Relaxed surfaces of Mo9O26 (P2/c)

Miller indices refer to the conventional cell with roughly a = 14.9 Å, b = 4.1 Å, c = 17.3 Å, beta = 95.2°. A slab's termination, or an adsorbate's site, needn't be the most stable one. Unless it was free, the lattice is the bulk crystal's, which may come from another functional.

A (010) slab with O added as an adsorbate (36 Mo and 105 O atoms), relaxed in r2SCAN+U with the first 61 atoms held:
141
Lattice="14.6162 0 0 -1.5724 16.9005 0 0 0 22.7965" pbc="T T F"
O 6.456 1.124 5.895
O 10.818 5.591 5.944
O 7.274 7.449 5.852
O 13.057 0.687 6.03
O 3.021 2.804 5.962
O 8.633 10.687 5.99
O 3.596 14.686 5.992
O 0.758 7.827 6.097
O -1.13 12.709 6.127
Mo 7.29 7.227 7.503
Mo 6.474 1.309 7.553
Mo 2.92 2.664 7.618
Mo 10.76 5.768 7.585
Mo 12.894 0.76 7.672
O 6.049 5.798 7.688
Mo 0.979 7.696 7.73
Mo 8.742 10.781 7.651
Mo 3.515 14.621 7.653
O 2.497 0.884 7.84
O 10.967 1.373 7.847
O 7.75 2.687 7.753
O 8.878 6.451 7.814
O 2.911 7.066 7.82
O 11.357 7.631 7.817
Mo -1.169 12.628 7.779
O 4.903 2.085 7.913
O 9.191 12.569 7.923
O 13.484 2.603 8.02
O 1.31 3.369 7.978
O 0.444 5.818 8.006
O 1.731 9.559 8.028
O 10.281 9.983 8.018
O 12.742 10.778 7.985
O 3.042 12.866 7.97
O 1.946 15.448 8.008
O 10.588 15.78 7.953
O 8.395 0.414 8.064
O 10.067 3.921 8.087
O 3.756 4.478 8.09
O 12.551 5.092 8.108
O 5.438 8.076 8.111
O 7.644 9.045 8.078
O 6.82 11.269 8.141
O 5.436 14.138 8.083
O -0.463 14.498 8.136
O 4.586 16.362 8.075
O 4.152 10.542 8.178
O 0.636 11.94 8.243
O 11.648 13.353 8.225
O 8.124 14.882 8.215
O 0.078 0.054 8.25
Mo 9.511 2.267 8.431
Mo 4.319 6.132 8.422
O 13.818 8.367 8.39
Mo 14.136 4.287 8.477
Mo 12.172 9.121 8.528
Mo 10.075 14.167 8.547
Mo 0.107 16.155 8.541
Mo 5.748 9.889 8.643
Mo 2.236 11.181 8.579
Mo 6.516 15.512 8.616
O 6.564 1.419 9.98
O 10.744 5.881 10.029
O 7.3 6.909 9.972
O 12.735 0.737 10.07
O 9.497 2.171 10.131
O 3.06 2.709 10.06
O 4.294 6.243 10.121
O 1.206 7.786 10.124
O 14.17 4.231 10.179
O 12.001 9.171 10.219
O 13.321 12.643 10.18
O 9.991 14.243 10.243
O 3.559 14.728 10.184
O 0.313 16.219 10.236
O 5.691 9.822 10.339
O 2.351 11.122 10.269
O 6.461 15.547 10.318
O 8.616 10.118 10.654
Mo 6.519 1.489 11.68
Mo 10.838 5.88 11.73
Mo 7.362 6.839 11.684
Mo 12.903 0.758 11.768
Mo 2.966 2.835 11.755
Mo 0.818 7.737 11.788
Mo -1.183 12.789 11.873
Mo 3.532 14.705 11.888
O 1.334 3.545 12.039
O 0.128 6.092 12.008
O 10.738 10.424 12.035
O 14.575 0.082 12.082
O 4.932 2.183 12.094
O -0.755 8.579 12.077
O 0.651 12.087 12.076
O 8.416 0.626 12.216
O 13.419 2.449 12.21
O 7.634 2.86 12.156
O 10.105 4 12.194
O 12.37 5.064 12.179
O 11.297 7.539 12.173
Mo 8.609 10.797 12.244
O 4.625 16.592 12.249
O 11.083 1.346 12.304
O 6.025 5.843 12.31
O 8.97 6.246 12.271
O 4.617 8.058 12.333
O 7.07 8.437 12.339
O 2.996 13.083 12.304
O 11.697 13.376 12.348
O -0.494 14.422 12.268
O 2.5 1.207 12.381
O 3.719 4.487 12.381
O 1.642 9.446 12.428
O 3.994 10.747 12.436
O 9.131 12.599 12.366
O 2.068 15.626 12.425
O 10.665 15.934 12.377
Mo 14.156 4.259 12.498
O 6.737 11.03 12.517
O 8.167 14.998 12.492
Mo 9.558 2.34 12.597
Mo 12.098 9.48 12.552
O 13.102 11.121 12.647
O 5.307 14.319 12.569
Mo 0.172 16.273 12.637
O 2.36 6.912 12.675
Mo 2.112 11.197 12.68
Mo 10.039 14.222 12.746
Mo 4.074 6.292 12.816
Mo 5.432 9.714 12.791
Mo 6.544 15.713 12.793
O 8.912 9.772 13.56
O -0.351 4.316 14.15
O 11.887 9.198 14.18
O 9.459 2.347 14.26
O 2.011 11.362 14.335
O 0.016 16.276 14.281
O 10.071 14.214 14.406
O 6.513 15.923 14.446
O 4.292 6.245 14.46
O 5.438 9.577 14.45

A (010) slab (36 Mo and 104 O atoms), relaxed in r2SCAN+U with the first 61 atoms held:
140
Lattice="14.6162 0 0 -1.5724 16.9005 0 0 0 22.7965" pbc="T T F"
O 6.456 1.124 5.895
O 10.818 5.591 5.944
O 7.274 7.449 5.852
O 13.057 0.687 6.03
O 3.021 2.804 5.962
O 8.633 10.687 5.99
O 3.596 14.686 5.992
O 0.758 7.827 6.097
O -1.13 12.709 6.127
Mo 7.29 7.227 7.503
Mo 6.474 1.309 7.553
Mo 2.92 2.664 7.618
Mo 10.76 5.768 7.585
Mo 12.894 0.76 7.672
O 6.049 5.798 7.688
Mo 0.979 7.696 7.73
Mo 8.742 10.781 7.651
Mo 3.515 14.621 7.653
O 2.497 0.884 7.84
O 10.967 1.373 7.847
O 7.75 2.687 7.753
O 8.878 6.451 7.814
O 2.911 7.066 7.82
O 11.357 7.631 7.817
Mo -1.169 12.628 7.779
O 4.903 2.085 7.913
O 9.191 12.569 7.923
O 13.484 2.603 8.02
O 1.31 3.369 7.978
O 0.444 5.818 8.006
O 1.731 9.559 8.028
O 10.281 9.983 8.018
O 12.742 10.778 7.985
O 3.042 12.866 7.97
O 1.946 15.448 8.008
O 10.588 15.78 7.953
O 8.395 0.414 8.064
O 10.067 3.921 8.087
O 3.756 4.478 8.09
O 12.551 5.092 8.108
O 5.438 8.076 8.111
O 7.644 9.045 8.078
O 6.82 11.269 8.141
O 5.436 14.138 8.083
O -0.463 14.498 8.136
O 4.586 16.362 8.075
O 4.152 10.542 8.178
O 0.636 11.94 8.243
O 11.648 13.353 8.225
O 8.124 14.882 8.215
O 0.078 0.054 8.25
Mo 9.511 2.267 8.431
Mo 4.319 6.132 8.422
O 13.818 8.367 8.39
Mo 14.136 4.287 8.477
Mo 12.172 9.121 8.528
Mo 10.075 14.167 8.547
Mo 0.107 16.155 8.541
Mo 5.748 9.889 8.643
Mo 2.236 11.181 8.579
Mo 6.516 15.512 8.616
O 6.574 1.404 9.975
O 10.691 5.815 10.017
O 7.258 7.072 9.963
O 12.732 0.682 10.059
O 9.479 2.201 10.132
O 3.042 2.653 10.058
O 4.347 6.231 10.124
O 1.192 7.696 10.085
O 13.425 12.649 10.119
O -0.378 4.239 10.179
O 11.895 9.168 10.222
O 8.692 10.659 10.169
O 9.969 14.258 10.246
O 3.558 14.691 10.173
O 0.351 16.187 10.23
O 5.772 9.867 10.344
O 2.321 11.1 10.277
O 6.451 15.534 10.317
Mo 6.526 1.435 11.676
Mo 10.825 5.716 11.714
Mo 7.295 7.058 11.665
Mo 12.969 0.667 11.757
Mo 2.985 2.729 11.756
Mo 0.909 7.702 11.771
Mo 13.352 12.722 11.822
Mo 8.727 10.719 11.87
Mo 3.534 14.589 11.875
O 12.407 4.906 12.005
O -0.7 8.511 11.973
O 13.037 16.819 11.983
O 4.921 2.083 12.107
O 1.395 3.495 12.121
O 8.894 6.424 12.101
O 8.437 0.587 12.224
O 11.081 1.524 12.25
O 7.6 2.808 12.188
O 6.217 5.675 12.184
O 0.318 6.065 12.21
O 5.383 7.904 12.224
O 7.606 8.864 12.21
O 9.287 12.373 12.209
O 2.977 12.933 12.212
O 11.774 13.537 12.19
O 4.65 16.524 12.215
O 2.499 1.102 12.324
O 13.518 2.344 12.266
O 3.818 4.403 12.347
O 2.747 6.992 12.328
O 11.361 7.323 12.294
O 12.706 11.05 12.306
O 0.536 11.815 12.315
O -0.334 14.263 12.272
O 9.968 4.103 12.353
O 10.182 9.821 12.447
O 4.125 10.528 12.44
O 8.097 14.891 12.429
O 10.566 16.078 12.448
Mo 14.194 4.19 12.518
O 1.711 9.332 12.489
O 2.126 15.517 12.487
Mo 9.539 2.316 12.638
Mo 12.109 9.197 12.579
O 6.975 11.131 12.579
O 5.274 14.241 12.581
Mo 0.192 16.132 12.619
Mo 4.313 6.155 12.656
Mo 2.141 11.116 12.699
Mo 9.978 14.219 12.693
Mo 5.702 9.749 12.769
Mo 6.516 15.665 12.777
O 14.159 4.271 14.17
O 12.293 9.072 14.217
O 9.459 2.224 14.3
O 4.425 6.218 14.315
O 10.021 14.063 14.337
O -0.01 16.214 14.257
O 5.705 9.534 14.423
O 2.224 11.277 14.353
O 6.525 15.858 14.432

A (010) slab with O2H added as an adsorbate (1 H, 36 Mo and 106 O atoms, net moment 1 μB), relaxed in r2SCAN+U with the first 61 atoms held:
143
Lattice="14.6162 0 0 -1.5724 16.9005 0 0 0 22.7965" pbc="T T F"
O 6.456 1.124 5.895
O 10.818 5.591 5.944
O 7.274 7.449 5.852
O 13.057 0.687 6.03
O 3.021 2.804 5.962
O 8.633 10.687 5.99
O 3.596 14.686 5.992
O 0.758 7.827 6.097
O -1.13 12.709 6.127
Mo 7.29 7.227 7.503
Mo 6.474 1.309 7.553
Mo 2.92 2.664 7.618
Mo 10.76 5.768 7.585
Mo 12.894 0.76 7.672
O 6.049 5.798 7.688
Mo 0.979 7.696 7.73
Mo 8.742 10.781 7.651
Mo 3.515 14.621 7.653
O 2.497 0.884 7.84
O 10.967 1.373 7.847
O 7.75 2.687 7.753
O 8.878 6.451 7.814
O 2.911 7.066 7.82
O 11.357 7.631 7.817
Mo -1.169 12.628 7.779
O 4.903 2.085 7.913
O 9.191 12.569 7.923
O 13.484 2.603 8.02
O 1.31 3.369 7.978
O 0.444 5.818 8.006
O 1.731 9.559 8.028
O 10.281 9.983 8.018
O 12.742 10.778 7.985
O 3.042 12.866 7.97
O 1.946 15.448 8.008
O 10.588 15.78 7.953
O 8.395 0.414 8.064
O 10.067 3.921 8.087
O 3.756 4.478 8.09
O 12.551 5.092 8.108
O 5.438 8.076 8.111
O 7.644 9.045 8.078
O 6.82 11.269 8.141
O 5.436 14.138 8.083
O -0.463 14.498 8.136
O 4.586 16.362 8.075
O 4.152 10.542 8.178
O 0.636 11.94 8.243
O 11.648 13.353 8.225
O 8.124 14.882 8.215
O 0.078 0.054 8.25
Mo 9.511 2.267 8.431
Mo 4.319 6.132 8.422
O 13.818 8.367 8.39
Mo 14.136 4.287 8.477
Mo 12.172 9.121 8.528
Mo 10.075 14.167 8.547
Mo 0.107 16.155 8.541
Mo 5.748 9.889 8.643
Mo 2.236 11.181 8.579
Mo 6.516 15.512 8.616
O 6.587 1.373 9.981
O 10.688 5.809 10.024
O 7.281 7.071 9.979
O 12.719 0.7 10.063
O 9.489 2.189 10.133
O 3.046 2.649 10.052
O 4.362 6.221 10.123
O 1.191 7.718 10.083
O 13.424 12.64 10.114
O -0.388 4.265 10.181
O 11.876 9.173 10.214
O 8.658 10.693 10.214
O 9.994 14.262 10.247
O 3.549 14.711 10.167
O 0.318 16.197 10.237
O 5.756 9.842 10.342
O 2.34 11.1 10.276
O 6.45 15.532 10.317
Mo 6.523 1.392 11.682
Mo 10.805 5.721 11.721
Mo 7.301 7.041 11.681
Mo 12.931 0.742 11.757
Mo 2.969 2.74 11.751
Mo 0.875 7.776 11.769
Mo -1.099 12.62 11.817
O -0.771 8.529 11.897
Mo 8.714 10.768 11.916
Mo 3.526 14.633 11.869
O 12.403 4.947 12.042
O 12.959 16.842 12.047
O 4.916 2.022 12.087
O 1.398 3.553 12.082
O 8.897 6.383 12.141
O 8.451 0.542 12.225
O 13.506 2.397 12.162
O 7.602 2.766 12.215
O 6.236 5.648 12.166
O 5.406 7.868 12.241
O 7.612 8.855 12.239
O 0.488 11.819 12.177
O 9.284 12.439 12.206
O 2.968 12.981 12.217
O 4.644 16.49 12.234
O 2.452 1.125 12.34
O 11.092 1.459 12.292
O 9.99 4.041 12.332
O 0.301 6.12 12.314
O 2.768 6.925 12.284
O 11.331 7.331 12.28
O 12.608 11.09 12.301
O 11.728 13.539 12.324
O -0.445 14.303 12.284
O 3.86 4.342 12.361
O 10.184 9.824 12.359
O 8.133 14.822 12.389
Mo 14.209 4.271 12.516
O 1.671 9.27 12.491
O 4.124 10.446 12.464
O 6.901 11.153 12.477
O 5.286 14.217 12.55
O 2.073 15.532 12.453
O 10.535 16.016 12.462
Mo 9.523 2.283 12.646
Mo 4.309 6.129 12.649
Mo 12.071 9.203 12.555
Mo 0.146 16.145 12.625
Mo 2.264 11.134 12.716
Mo 10.115 14.231 12.681
Mo 6.562 15.596 12.747
Mo 5.734 9.715 12.774
O 14.16 4.192 14.169
O 12.273 9.083 14.196
O 9.441 2.217 14.307
O 4.41 6.206 14.312
O 10.012 14.086 14.341
O -0.016 16.224 14.268
O 5.78 9.548 14.434
O 8.649 10.871 14.417
O 2.204 11.316 14.359
O 6.58 15.781 14.406
O 9.863 11.057 14.901
H 9.72 11.309 15.835

A (010) slab with OH added as an adsorbate (1 H, 36 Mo and 105 O atoms, net moment 1 μB), relaxed in r2SCAN+U with the first 61 atoms held:
142
Lattice="14.6162 0 0 -1.5724 16.9005 0 0 0 22.7965" pbc="T T F"
O 6.456 1.124 5.895
O 10.818 5.591 5.944
O 7.274 7.449 5.852
O 13.057 0.687 6.03
O 3.021 2.804 5.962
O 8.633 10.687 5.99
O 3.596 14.686 5.992
O 0.758 7.827 6.097
O -1.13 12.709 6.127
Mo 7.29 7.227 7.503
Mo 6.474 1.309 7.553
Mo 2.92 2.664 7.618
Mo 10.76 5.768 7.585
Mo 12.894 0.76 7.672
O 6.049 5.798 7.688
Mo 0.979 7.696 7.73
Mo 8.742 10.781 7.651
Mo 3.515 14.621 7.653
O 2.497 0.884 7.84
O 10.967 1.373 7.847
O 7.75 2.687 7.753
O 8.878 6.451 7.814
O 2.911 7.066 7.82
O 11.357 7.631 7.817
Mo -1.169 12.628 7.779
O 4.903 2.085 7.913
O 9.191 12.569 7.923
O 13.484 2.603 8.02
O 1.31 3.369 7.978
O 0.444 5.818 8.006
O 1.731 9.559 8.028
O 10.281 9.983 8.018
O 12.742 10.778 7.985
O 3.042 12.866 7.97
O 1.946 15.448 8.008
O 10.588 15.78 7.953
O 8.395 0.414 8.064
O 10.067 3.921 8.087
O 3.756 4.478 8.09
O 12.551 5.092 8.108
O 5.438 8.076 8.111
O 7.644 9.045 8.078
O 6.82 11.269 8.141
O 5.436 14.138 8.083
O -0.463 14.498 8.136
O 4.586 16.362 8.075
O 4.152 10.542 8.178
O 0.636 11.94 8.243
O 11.648 13.353 8.225
O 8.124 14.882 8.215
O 0.078 0.054 8.25
Mo 9.511 2.267 8.431
Mo 4.319 6.132 8.422
O 13.818 8.367 8.39
Mo 14.136 4.287 8.477
Mo 12.172 9.121 8.528
Mo 10.075 14.167 8.547
Mo 0.107 16.155 8.541
Mo 5.748 9.889 8.643
Mo 2.236 11.181 8.579
Mo 6.516 15.512 8.616
O 6.606 1.404 9.985
O 10.695 5.78 10.026
O 7.269 7.043 9.965
O 12.721 0.68 10.065
O 9.512 2.197 10.131
O 3.049 2.62 10.058
O 4.344 6.228 10.124
O 1.177 7.696 10.089
O 13.423 12.614 10.145
O -0.373 4.26 10.179
O 11.889 9.165 10.222
O 8.683 10.663 10.185
O 9.998 14.246 10.246
O 0.259 16.212 10.234
O 5.765 9.862 10.345
O 2.306 11.082 10.273
O 6.494 15.559 10.312
O 3.64 14.75 10.387
Mo 6.548 1.408 11.689
Mo 10.817 5.681 11.722
Mo 7.298 7.017 11.666
Mo 12.928 0.74 11.758
Mo 3.002 2.694 11.757
Mo 0.906 7.716 11.775
Mo 13.396 12.639 11.844
Mo 8.71 10.728 11.885
O 12.439 4.96 12.03
O -0.739 8.461 11.98
O 4.933 2.082 12.1
O 13.493 2.409 12.139
O 1.403 3.47 12.109
O 8.884 6.335 12.113
Mo 3.516 14.534 12.107
O 12.969 16.882 12.075
O 8.511 0.566 12.184
O 7.643 2.779 12.244
O 6.204 5.643 12.173
O 5.389 7.867 12.208
O 7.612 8.818 12.21
O 9.24 12.388 12.234
O 3.017 12.793 12.236
O 1.875 15.391 12.227
O 4.715 16.553 12.234
O 2.504 1.076 12.341
O 11.12 1.403 12.323
O 10.042 4.013 12.337
O 3.798 4.392 12.344
O 0.356 6.062 12.253
O 2.754 7.01 12.316
O 11.304 7.314 12.293
O 12.692 10.999 12.302
O 0.517 11.851 12.334
O 11.674 13.414 12.27
O -0.541 14.276 12.306
O 8.213 14.829 12.338
O 5.45 14.182 12.41
Mo -0.387 4.225 12.505
O 1.661 9.343 12.472
O 10.161 9.825 12.461
O 4.098 10.43 12.5
O 10.615 15.958 12.464
Mo 4.301 6.137 12.647
Mo 12.073 9.15 12.585
O 6.957 11.088 12.591
Mo 0.148 16.116 12.605
Mo 9.535 2.248 12.665
Mo 2.161 11.124 12.732
Mo 10.058 14.231 12.678
Mo 6.585 15.584 12.689
Mo 5.703 9.69 12.788
O 3.598 14.925 14.021
O 14.173 4.199 14.159
O 12.265 9.04 14.223
O 9.463 2.197 14.326
O 4.417 6.206 14.307
O 10.009 14.077 14.332
O 6.616 15.757 14.345
O 0.067 16.18 14.262
O 5.739 9.454 14.437
O 2.183 11.229 14.388
H 2.994 15.542 14.441

A (010) slab with OH added as an adsorbate (1 H, 36 Mo and 105 O atoms, net moment 1 μB), relaxed in r2SCAN+U with the first 61 atoms held:
142
Lattice="14.6162 0 0 -1.5724 16.9005 0 0 0 22.7965" pbc="T T F"
O 6.456 1.124 5.895
O 10.818 5.591 5.944
O 7.274 7.449 5.852
O 13.057 0.687 6.03
O 3.021 2.804 5.962
O 8.633 10.687 5.99
O 3.596 14.686 5.992
O 0.758 7.827 6.097
O -1.13 12.709 6.127
Mo 7.29 7.227 7.503
Mo 6.474 1.309 7.553
Mo 2.92 2.664 7.618
Mo 10.76 5.768 7.585
Mo 12.894 0.76 7.672
O 6.049 5.798 7.688
Mo 0.979 7.696 7.73
Mo 8.742 10.781 7.651
Mo 3.515 14.621 7.653
O 2.497 0.884 7.84
O 10.967 1.373 7.847
O 7.75 2.687 7.753
O 8.878 6.451 7.814
O 2.911 7.066 7.82
O 11.357 7.631 7.817
Mo -1.169 12.628 7.779
O 4.903 2.085 7.913
O 9.191 12.569 7.923
O 13.484 2.603 8.02
O 1.31 3.369 7.978
O 0.444 5.818 8.006
O 1.731 9.559 8.028
O 10.281 9.983 8.018
O 12.742 10.778 7.985
O 3.042 12.866 7.97
O 1.946 15.448 8.008
O 10.588 15.78 7.953
O 8.395 0.414 8.064
O 10.067 3.921 8.087
O 3.756 4.478 8.09
O 12.551 5.092 8.108
O 5.438 8.076 8.111
O 7.644 9.045 8.078
O 6.82 11.269 8.141
O 5.436 14.138 8.083
O -0.463 14.498 8.136
O 4.586 16.362 8.075
O 4.152 10.542 8.178
O 0.636 11.94 8.243
O 11.648 13.353 8.225
O 8.124 14.882 8.215
O 0.078 0.054 8.25
Mo 9.511 2.267 8.431
Mo 4.319 6.132 8.422
O 13.818 8.367 8.39
Mo 14.136 4.287 8.477
Mo 12.172 9.121 8.528
Mo 10.075 14.167 8.547
Mo 0.107 16.155 8.541
Mo 5.748 9.889 8.643
Mo 2.236 11.181 8.579
Mo 6.516 15.512 8.616
O 7.267 7.028 9.949
O 6.624 1.368 10.001
O 3.037 2.625 10.048
O 10.693 5.784 10.028
O 12.744 0.676 10.065
O 9.511 2.2 10.133
O 4.352 6.218 10.123
O 1.178 7.695 10.082
O -1.16 12.622 10.134
O -0.384 4.276 10.179
O 11.85 9.157 10.213
O 8.682 10.687 10.185
O 10.021 14.242 10.248
O 0.263 16.216 10.232
O 5.767 9.863 10.345
O 2.314 11.091 10.277
O 6.486 15.549 10.313
O 3.61 14.848 10.467
Mo 6.537 1.388 11.704
Mo 2.962 2.708 11.748
Mo 10.798 5.676 11.723
Mo 7.289 6.993 11.651
Mo 12.973 0.754 11.756
Mo 0.869 7.755 11.767
Mo -1.145 12.557 11.835
O 13.804 8.444 11.897
Mo 8.72 10.753 11.886
O 12.424 4.965 12.042
O 14.59 0.002 12.078
O 4.912 2.014 12.071
O 13.516 2.421 12.109
O 1.399 3.544 12.075
O 6.209 5.615 12.147
O 8.876 6.317 12.11
O 8.584 0.535 12.158
O 5.4 7.84 12.216
O 7.606 8.803 12.189
O 12.634 10.995 12.198
O 9.296 12.398 12.24
O 3.026 12.877 12.243
Mo 3.644 14.543 12.167
O 1.875 15.555 12.248
O 2.435 1.112 12.346
O 11.153 1.419 12.326
O 7.632 2.732 12.286
O 10.03 4.003 12.336
O 0.327 6.098 12.337
O 2.76 6.938 12.283
O 11.276 7.302 12.319
O 0.478 11.907 12.293
O -0.528 14.366 12.307
O 8.255 14.825 12.325
O 4.762 16.543 12.318
O 3.839 4.331 12.373
O 11.751 13.439 12.352
O 5.499 14.17 12.425
Mo -0.393 4.271 12.518
O 1.614 9.282 12.465
O 10.132 9.805 12.47
O 4.138 10.395 12.514
O 10.648 15.971 12.463
Mo 4.292 6.106 12.643
Mo 12.042 9.128 12.557
O 6.986 11.08 12.613
Mo 0.19 16.042 12.578
Mo 9.562 2.233 12.664
Mo 10.145 14.227 12.694
Mo 6.674 15.605 12.694
Mo 5.749 9.649 12.803
Mo 2.274 11.113 12.759
O 3.498 14.937 14.047
O 14.156 4.157 14.168
O 12.295 9.089 14.191
O 0.116 16.169 14.244
O 9.487 2.17 14.324
O 4.409 6.202 14.304
O 10.029 14.101 14.348
O 2.212 11.236 14.403
O 6.706 15.763 14.353
O 5.783 9.42 14.452
H 3.029 15.669 14.455

A (010) slab (36 Mo and 104 O atoms), relaxed in r2SCAN+U with the first 61 atoms held:
140
Lattice="14.6162 0 0 -1.5724 16.9005 0 0 0 22.7965" pbc="T T F"
O 6.456 1.124 5.895
O 10.818 5.591 5.944
O 7.274 7.449 5.852
O 13.057 0.687 6.03
O 3.021 2.804 5.962
O 8.633 10.687 5.99
O 3.596 14.686 5.992
O 0.758 7.827 6.097
O -1.13 12.709 6.127
Mo 7.29 7.227 7.503
Mo 6.474 1.309 7.553
Mo 2.92 2.664 7.618
Mo 10.76 5.768 7.585
Mo 12.894 0.76 7.672
O 6.049 5.798 7.688
Mo 0.979 7.696 7.73
Mo 8.742 10.781 7.651
Mo 3.515 14.621 7.653
O 2.497 0.884 7.84
O 10.967 1.373 7.847
O 7.75 2.687 7.753
O 8.878 6.451 7.814
O 2.911 7.066 7.82
O 11.357 7.631 7.817
Mo -1.169 12.628 7.779
O 4.903 2.085 7.913
O 9.191 12.569 7.923
O 13.484 2.603 8.02
O 1.31 3.369 7.978
O 0.444 5.818 8.006
O 1.731 9.559 8.028
O 10.281 9.983 8.018
O 12.742 10.778 7.985
O 3.042 12.866 7.97
O 1.946 15.448 8.008
O 10.588 15.78 7.953
O 8.395 0.414 8.064
O 10.067 3.921 8.087
O 3.756 4.478 8.09
O 12.551 5.092 8.108
O 5.438 8.076 8.111
O 7.644 9.045 8.078
O 6.82 11.269 8.141
O 5.436 14.138 8.083
O -0.463 14.498 8.136
O 4.586 16.362 8.075
O 4.152 10.542 8.178
O 0.636 11.94 8.243
O 11.648 13.353 8.225
O 8.124 14.882 8.215
O 0.078 0.054 8.25
Mo 9.511 2.267 8.431
Mo 4.319 6.132 8.422
O 13.818 8.367 8.39
Mo 14.136 4.287 8.477
Mo 12.172 9.121 8.528
Mo 10.075 14.167 8.547
Mo 0.107 16.155 8.541
Mo 5.748 9.889 8.643
Mo 2.236 11.181 8.579
Mo 6.516 15.512 8.616
O 6.582 1.355 10.006
O 10.687 5.793 10.027
O 7.267 7.033 9.955
O 12.749 0.701 10.066
O 9.488 2.183 10.133
O 3.041 2.638 10.059
O 4.351 6.218 10.123
O 1.184 7.726 10.078
O -1.171 12.641 10.13
O 3.542 14.681 10.137
O -0.389 4.267 10.181
O 11.851 9.164 10.212
O 8.684 10.698 10.182
O 10.01 14.251 10.248
O 0.322 16.202 10.233
O 5.77 9.864 10.344
O 2.328 11.124 10.277
O 6.45 15.536 10.318
Mo 6.52 1.379 11.707
Mo 10.788 5.694 11.724
Mo 7.286 7.009 11.657
Mo 12.978 0.756 11.759
Mo 2.956 2.721 11.758
Mo 0.885 7.807 11.766
Mo -1.149 12.59 11.833
Mo 3.598 14.685 11.828
O 13.814 8.484 11.905
Mo 8.725 10.771 11.884
O 4.905 2.004 12.099
O 1.389 3.534 12.084
O 12.41 4.976 12.051
O 8.873 6.327 12.123
O 13.021 16.896 12.051
O 8.454 0.52 12.221
O 13.489 2.422 12.152
O 7.6 2.744 12.236
O 6.206 5.629 12.154
O 5.392 7.854 12.222
O 7.604 8.815 12.185
O 12.618 11.03 12.21
O 9.305 12.419 12.233
O 2.444 1.095 12.34
O 11.104 1.408 12.291
O 10.012 3.998 12.316
O 0.325 6.121 12.32
O 2.763 6.946 12.292
O 11.278 7.32 12.3
O 0.468 11.948 12.286
O 2.978 12.989 12.316
O -0.504 14.401 12.277
O 4.637 16.472 12.286
O 3.837 4.331 12.367
O 1.648 9.329 12.408
O 11.746 13.488 12.366
O 8.2 14.822 12.367
Mo -0.398 4.305 12.519
O 10.13 9.821 12.473
O 4.169 10.468 12.503
O 5.377 14.175 12.496
O 1.952 15.506 12.471
O 10.622 15.996 12.466
Mo 9.538 2.238 12.64
Mo 4.292 6.119 12.649
Mo 12.048 9.155 12.559
O 7 11.098 12.612
Mo 0.206 16.071 12.613
Mo 2.302 11.23 12.738
Mo 10.126 14.244 12.701
Mo 6.597 15.555 12.737
Mo 5.744 9.674 12.799
O 14.162 4.196 14.17
O 12.288 9.096 14.194
O 9.462 2.184 14.301
O 4.405 6.201 14.309
O 0.003 16.202 14.258
O 5.77 9.447 14.45
O 2.217 11.251 14.387
O 10.015 14.121 14.355
O 6.61 15.726 14.397
